Relaxed structures: Fm-3m SnF3(111) on P63/mmc WS2(0001)

2 cells of SnF3(111) on 8 of WS2(0001), with [1-10] along [11-20]; the film is strained by +3.2% and +3.2% in the plane and −6.1% along its normal. The learned potential PET-MAD placed the film on the substrate, for up to three pairs of terminations. DFT then relaxed up to 6 Å on each side of the interface, with the rest of the substrate held and the rest of the film rigid, and the same atoms of each slab alone.

The interface (48 F, 64 S, 16 Sn and 32 W atoms), relaxed in r2SCAN+rVV10:
160
Lattice="6.3348 0 0 0 10.9722 0 0 0 56" pbc="T T F"
S 1.585 0.913 7.283
S 4.752 0.913 7.283
S 0.001 3.656 7.283
S 3.169 3.656 7.283
S 1.585 6.399 7.283
S 4.752 6.399 7.283
S 0.001 9.143 7.283
S 3.169 9.143 7.283
W -0.001 1.827 8.845
W 3.167 1.827 8.845
W 1.583 4.57 8.845
W 4.751 4.57 8.845
W -0.001 7.314 8.845
W 3.167 7.314 8.845
W 1.583 10.056 8.845
W 4.751 10.056 8.845
S 1.584 0.914 10.407
S 4.751 0.914 10.407
S 0 3.657 10.407
S 3.167 3.657 10.407
S 1.584 6.4 10.407
S 4.751 6.4 10.407
S 0 9.143 10.407
S 3.167 9.143 10.407
S 0 1.829 13.46
S 3.167 1.829 13.46
S 1.584 4.572 13.46
S 4.751 4.572 13.46
S 0 7.315 13.46
S 3.167 7.315 13.46
S 1.584 10.058 13.46
S 4.751 10.058 13.46
W 1.584 0.914 15.021
W 4.751 0.914 15.021
W 0 3.657 15.021
W 3.167 3.657 15.021
W 1.584 6.4 15.021
W 4.751 6.4 15.021
W 0 9.143 15.021
W 3.167 9.143 15.021
S 0 1.829 16.583
S 3.167 1.829 16.583
S 1.584 4.572 16.583
S 4.751 4.572 16.583
S 0 7.315 16.583
S 3.167 7.315 16.583
S 1.584 10.058 16.583
S 4.751 10.058 16.583
S 1.584 0.914 19.669
S 4.751 0.914 19.669
S 0 3.657 19.669
S 3.167 3.657 19.669
S 1.584 6.4 19.669
S 4.751 6.4 19.669
S 0 9.143 19.669
S 3.167 9.143 19.669
W 0 1.829 21.231
W 3.167 1.829 21.231
W 1.584 4.572 21.231
W 4.751 4.572 21.231
W 0 7.315 21.231
W 3.167 7.315 21.231
W 1.584 10.058 21.231
W 4.751 10.058 21.231
S 1.584 0.914 22.793
S 4.751 0.914 22.793
S 0 3.657 22.793
S 3.167 3.657 22.793
S 1.584 6.4 22.793
S 4.751 6.4 22.793
S 0 9.143 22.793
S 3.167 9.143 22.793
S 3.157 1.812 25.895
S 6.324 1.805 25.888
S 1.576 4.558 25.887
S 4.738 4.558 25.886
S 3.158 7.306 25.893
S 6.325 7.305 25.893
S 1.571 10.046 25.895
S 4.744 10.046 25.896
W 6.324 3.634 27.439
W 1.573 0.9 27.46
W 4.742 0.9 27.461
W 3.157 3.64 27.455
W 1.571 6.388 27.453
W 4.744 6.388 27.453
W 3.158 9.14 27.455
W 6.325 9.131 27.464
S 3.157 1.814 29.026
S 6.325 1.816 29.023
S 1.559 4.549 29.001
S 4.754 4.551 29.003
S 3.158 7.314 29.01
S 6.325 7.298 29.023
S 1.574 10.047 29.028
S 4.741 10.047 29.028
Sn 3.129 5.354 31.769
F 0.007 8.884 31.754
F 4.368 3.238 32.107
F 1.773 3.309 32.241
F 4.918 6.545 32.446
F 1.395 6.559 32.541
F 3.071 0.744 33.347
Sn 6.291 7.758 33.293
Sn 3.125 2.665 33.54
F 3.205 4.737 33.824
F 4.792 8.794 34.111
F 1.395 8.812 34.203
F 4.608 2.605 34.814
F 6.249 6.596 34.856
F 1.781 2.655 34.962
Sn 3.116 9.734 35.375
Sn 6.303 4.171 35.47
F 1.751 5.296 36.633
F 4.919 10.782 36.633
F 6.282 2.233 36.653
F 4.533 5.245 36.657
F 3.115 7.719 36.653
F 1.366 10.731 36.657
Sn 6.307 0.606 37.788
Sn 3.14 6.092 37.788
F 1.36 1.401 38.943
F 4.912 1.449 38.917
F 3.156 4.463 38.92
F 1.744 6.935 38.917
F 4.527 6.887 38.943
F 6.324 9.95 38.92
Sn 3.139 2.434 40.141
Sn 6.307 7.92 40.141
F 4.919 3.467 41.34
F 1.751 8.953 41.34
F 3.115 0.404 41.359
F 1.366 3.416 41.363
F 6.282 5.891 41.359
F 4.533 8.902 41.363
Sn 6.307 4.263 42.494
Sn 3.14 9.749 42.494
F 6.324 2.635 43.626
F 1.36 5.058 43.65
F 4.912 5.107 43.623
F 3.156 8.121 43.626
F 4.527 10.544 43.65
F 1.744 10.593 43.623
Sn 3.221 6.178 44.858
Sn 6.301 0.606 44.969
F 5.161 7.551 45.118
F 3.121 3.748 45.415
F 1.604 7.874 45.665
F 4.511 1.494 46.139
F 1.612 1.622 46.301
F 0.225 5.621 46.525
Sn 6.303 7.693 46.717
F 6.057 9.615 46.824
Sn 3.153 2.657 47.034
F 4.691 3.859 47.624
F 4.803 6.983 47.808
F 1.81 3.949 47.851
F 1.003 7.248 48.358
Sn 6.325 5.049 48.575
F 3.239 1.691 48.674

The strained slab of Fm-3m SnF3(111) alone (48 F and 16 Sn atoms), relaxed in r2SCAN+rVV10:
64
Lattice="6.3348 0 0 0 10.9722 0 0 0 30.24" pbc="T T F"
F 0.009 8.614 6.607
Sn 3.237 5.436 6.803
F 3.522 3.081 6.959
F 5.122 6.274 7.474
F 1.63 6.653 7.706
F 1.165 3.219 8.292
Sn 6.33 7.736 8.291
F 2.788 0.76 8.8
Sn 2.983 2.703 8.84
F 3.272 4.788 8.798
F 4.691 8.652 8.92
F 1.254 9.008 9.172
F 4.843 2.604 9.396
F 0.007 6.638 9.886
Sn 3.069 9.748 10.378
Sn 0.092 4.169 10.48
F 2.307 2.893 10.656
F 1.749 5.306 11.635
F 4.916 10.793 11.635
F 6.28 2.244 11.655
F 4.53 5.255 11.659
F 3.112 7.73 11.655
F 1.363 10.742 11.659
Sn 6.305 0.617 12.79
Sn 3.137 6.103 12.79
F 1.357 1.412 13.945
F 4.909 1.46 13.919
F 3.154 4.474 13.921
F 1.742 6.946 13.919
F 4.524 6.898 13.945
F 6.321 9.96 13.921
Sn 3.137 2.445 15.143
Sn 6.304 7.931 15.143
F 4.916 3.478 16.341
F 1.749 8.964 16.341
F 3.112 0.415 16.361
F 1.363 3.427 16.365
F 6.28 5.901 16.361
F 4.53 8.913 16.365
Sn 6.305 4.274 17.496
Sn 3.137 9.76 17.496
F 6.321 2.646 18.628
F 4.909 5.117 18.625
F 3.154 8.132 18.628
F 1.742 10.604 18.625
F 1.357 5.069 18.651
F 4.524 10.555 18.651
Sn 3.218 6.189 19.859
Sn 6.298 0.616 19.97
F 5.159 7.562 20.12
F 3.118 3.759 20.417
F 1.601 7.884 20.667
F 4.508 1.505 21.141
F 1.609 1.633 21.302
F 0.223 5.632 21.527
Sn 6.301 7.704 21.719
F 6.054 9.625 21.826
Sn 3.15 2.667 22.035
F 4.688 3.87 22.626
F 4.8 6.994 22.81
F 1.808 3.96 22.852
F 1 7.259 23.359
Sn 6.322 5.06 23.577
F 3.236 1.702 23.675
